Relaxed structures: InAu2Bi

In InAu2Bi, one In atom in 8 was replaced by Cd or Pb. All runs used one cell of 32 atoms, in which the atoms and the lattice relaxed.

InAu2Bi (Pmmn), relaxed in r2SCAN (our DFT code):
{"group": "Pmmn", "origin": 2, "cell": {"a": 4.445, "b": 5.558, "c": 7.783}, "sites": [["Au", "4e", 0.25, 0.502, 0.7672], ["Bi", "2b", 0.25, 0.75, 0.4161], ["In", "2a", 0.25, 0.25, 0.0847]]}

InAu2Bi (Pmmn), relaxed in PBEsol (our DFT code):
{"group": "Pmmn", "origin": 2, "cell": {"a": 4.416, "b": 5.506, "c": 7.729}, "sites": [["Au", "4e", 0.25, 0.5016, 0.7661], ["Bi", "2b", 0.25, 0.75, 0.4173], ["In", "2a", 0.25, 0.25, 0.0848]]}

InAu2Bi (Pmmn), relaxed in SOGGA (VASP):
{"group": "Pmmn", "origin": 2, "cell": {"a": 4.401, "b": 5.474, "c": 7.681}, "sites": [["Au", "4e", 0.25, 0.5014, 0.766], ["Bi", "2b", 0.25, 0.75, 0.4174], ["In", "2a", 0.25, 0.25, 0.0853]]}

InAu2Bi (Pmmn), relaxed in HSE06 (our DFT code):
{"group": "Pmmn", "origin": 2, "cell": {"a": 4.457, "b": 5.563, "c": 7.759}, "sites": [["Au", "4e", 0.25, 0.5019, 0.7646], ["Bi", "2b", 0.25, 0.75, 0.416], ["In", "2a", 0.25, 0.25, 0.0849]]}

Cd substituting for In in InAu2Bi (Pmmn), 1 in 8, relaxed in r2SCAN (our DFT code):
{"group": "Fmm2", "cell": {"a": 11.12, "b": 17.842, "c": 15.477}, "sites": [["Au", "8d", 0.1261, 0, 0.619], ["Au", "8d", 0.1263, 0, 0.1162], ["Au", "16e", 0.1235, 0.1258, 0.3832], ["Au", "16e", 0.1239, 0.1251, 0.8832], ["Au", "16e", 0.1263, 0.2491, 0.1162], ["Bi", "8b", 0.25, 0.25, 0.2915], ["Bi", "8c", 0, 0.1248, 0.2079], ["Bi", "8c", 0, 0.1256, 0.7069], ["Bi", "8d", 0.2475, 0, 0.2941], ["Cd", "4a", 0, 0, 0.4578], ["In", "4a", 0, 0, 0.9567], ["In", "8c", 0, 0.2499, 0.9574], ["In", "16e", 0.2471, 0.1243, 0.5424]]}

Cd substituting for In in InAu2Bi (Pmmn), 1 in 8, relaxed in PBEsol (our DFT code):
{"group": "Fmm2", "cell": {"a": 11.016, "b": 17.736, "c": 15.358}, "sites": [["Au", "8d", 0.1258, 0, 0.6191], ["Au", "8d", 0.126, 0, 0.1167], ["Au", "16e", 0.1238, 0.1255, 0.3827], ["Au", "16e", 0.1242, 0.1251, 0.8827], ["Au", "16e", 0.1261, 0.2492, 0.1167], ["Bi", "8b", 0.25, 0.25, 0.2913], ["Bi", "8c", 0, 0.1248, 0.2085], ["Bi", "8c", 0, 0.1256, 0.7076], ["Bi", "8d", 0.2478, 0, 0.2931], ["Cd", "4a", 0, 0, 0.4576], ["In", "4a", 0, 0, 0.9565], ["In", "8c", 0, 0.25, 0.957], ["In", "16e", 0.2474, 0.1243, 0.5426]]}

Cd substituting for In in InAu2Bi (Pmmn), 1 in 8, relaxed in SOGGA (VASP):
{"group": "Fmm2", "cell": {"a": 10.956, "b": 17.675, "c": 15.257}, "sites": [["Au", "8d", 0.1258, 0, 0.6196], ["Au", "8d", 0.1259, 0, 0.1166], ["Au", "16e", 0.1239, 0.1257, 0.3825], ["Au", "16e", 0.1242, 0.1251, 0.8827], ["Au", "16e", 0.126, 0.2491, 0.1167], ["Bi", "8b", 0.25, 0.25, 0.2913], ["Bi", "8c", 0, 0.1248, 0.2083], ["Bi", "8c", 0, 0.1258, 0.7075], ["Bi", "8d", 0.2476, 0, 0.2934], ["Cd", "4a", 0, 0, 0.4574], ["In", "4a", 0, 0, 0.9562], ["In", "8c", 0, 0.2499, 0.9567], ["In", "16e", 0.2471, 0.1243, 0.5429]]}

Cd substituting for In in InAu2Bi (Pmmn), 1 in 8, relaxed in HSE06 (our DFT code):
{"group": "Fmm2", "cell": {"a": 11.135, "b": 17.898, "c": 15.421}, "sites": [["Au", "8d", 0.1261, 0, 0.6208], ["Au", "8d", 0.1262, 0, 0.1174], ["Au", "16e", 0.1237, 0.1259, 0.3818], ["Au", "16e", 0.1239, 0.1252, 0.882], ["Au", "16e", 0.1262, 0.249, 0.1172], ["Bi", "8b", 0.25, 0.25, 0.2915], ["Bi", "8c", 0, 0.1247, 0.2078], ["Bi", "8c", 0, 0.1259, 0.7068], ["Bi", "8d", 0.2474, 0, 0.2943], ["Cd", "4a", 0, 0, 0.4577], ["In", "4a", 0, 0, 0.9565], ["In", "8c", 0, 0.25, 0.457], ["In", "16e", 0.2468, 0.1242, 0.5426]]}

Pb substituting for In in InAu2Bi (Pmmn), 1 in 8, relaxed in r2SCAN (our DFT code):
{"group": "Fmm2", "cell": {"a": 11.119, "b": 17.753, "c": 15.701}, "sites": [["Au", "8d", 0.1258, 0, 0.1143], ["Au", "8d", 0.1275, 0, 0.6239], ["Au", "16e", 0.1243, 0.124, 0.8837], ["Au", "16e", 0.1249, 0.1302, 0.3818], ["Au", "16e", 0.1258, 0.2495, 0.1155], ["Bi", "8b", 0.25, 0.25, 0.2889], ["Bi", "8c", 0, 0.1243, 0.2078], ["Bi", "8c", 0, 0.1262, 0.7094], ["Bi", "8d", 0.247, 0, 0.2931], ["In", "4a", 0, 0, 0.9577], ["In", "8c", 0, 0.2479, 0.9584], ["In", "16e", 0.2486, 0.1249, 0.5417], ["Pb", "4a", 0, 0, 0.4597]]}

Pb substituting for In in InAu2Bi (Pmmn), 1 in 8, relaxed in PBEsol (our DFT code):
{"group": "Fmm2", "cell": {"a": 11.013, "b": 17.639, "c": 15.587}, "sites": [["Au", "8d", 0.1258, 0, 0.8844], ["Au", "8d", 0.1269, 0, 0.376], ["Au", "16e", 0.1245, 0.1241, 0.1166], ["Au", "16e", 0.1249, 0.1296, 0.6189], ["Au", "16e", 0.1257, 0.2496, 0.8842], ["Bi", "8b", 0.25, 0.25, 0.2116], ["Bi", "8c", 0, 0.1247, 0.7918], ["Bi", "8c", 0, 0.1264, 0.2898], ["Bi", "8d", 0.2473, 0, 0.7074], ["In", "4a", 0, 0, 0.0419], ["In", "8c", 0, 0.2482, 0.0419], ["In", "16e", 0.2484, 0.1247, 0.4582], ["Pb", "4a", 0, 0, 0.5406]]}

Pb substituting for In in InAu2Bi (Pmmn), 1 in 8, relaxed in SOGGA (VASP):
{"group": "Fmm2", "cell": {"a": 10.946, "b": 17.552, "c": 15.517}, "sites": [["Au", "8d", 0.1257, 0, 0.8845], ["Au", "8d", 0.1268, 0, 0.376], ["Au", "16e", 0.1246, 0.1241, 0.1167], ["Au", "16e", 0.1249, 0.1295, 0.6188], ["Au", "16e", 0.1256, 0.2496, 0.8841], ["Bi", "8b", 0.25, 0.25, 0.2117], ["Bi", "8c", 0, 0.1246, 0.7916], ["Bi", "8c", 0, 0.1265, 0.2896], ["Bi", "8d", 0.2472, 0, 0.7076], ["In", "4a", 0, 0, 0.042], ["In", "8c", 0, 0.2482, 0.0418], ["In", "16e", 0.2484, 0.1247, 0.4582], ["Pb", "4a", 0, 0, 0.5404]]}

Pb substituting for In in InAu2Bi (Pmmn), 1 in 8, relaxed in HSE06 (our DFT code):
{"group": "Fmm2", "cell": {"a": 11.127, "b": 17.795, "c": 15.663}, "sites": [["Au", "8d", 0.1258, 0, 0.1166], ["Au", "8d", 0.1271, 0, 0.6246], ["Au", "16e", 0.1242, 0.124, 0.8827], ["Au", "16e", 0.125, 0.1294, 0.3803], ["Au", "16e", 0.1258, 0.2496, 0.1164], ["Bi", "8b", 0.25, 0.25, 0.2889], ["Bi", "8c", 0, 0.1249, 0.2079], ["Bi", "8c", 0, 0.1263, 0.7095], ["Bi", "8d", 0.2475, 0, 0.2932], ["In", "4a", 0, 0, 0.9583], ["In", "8c", 0, 0.2483, 0.958], ["In", "16e", 0.2486, 0.1247, 0.5418], ["Pb", "4a", 0, 0, 0.4594]]}
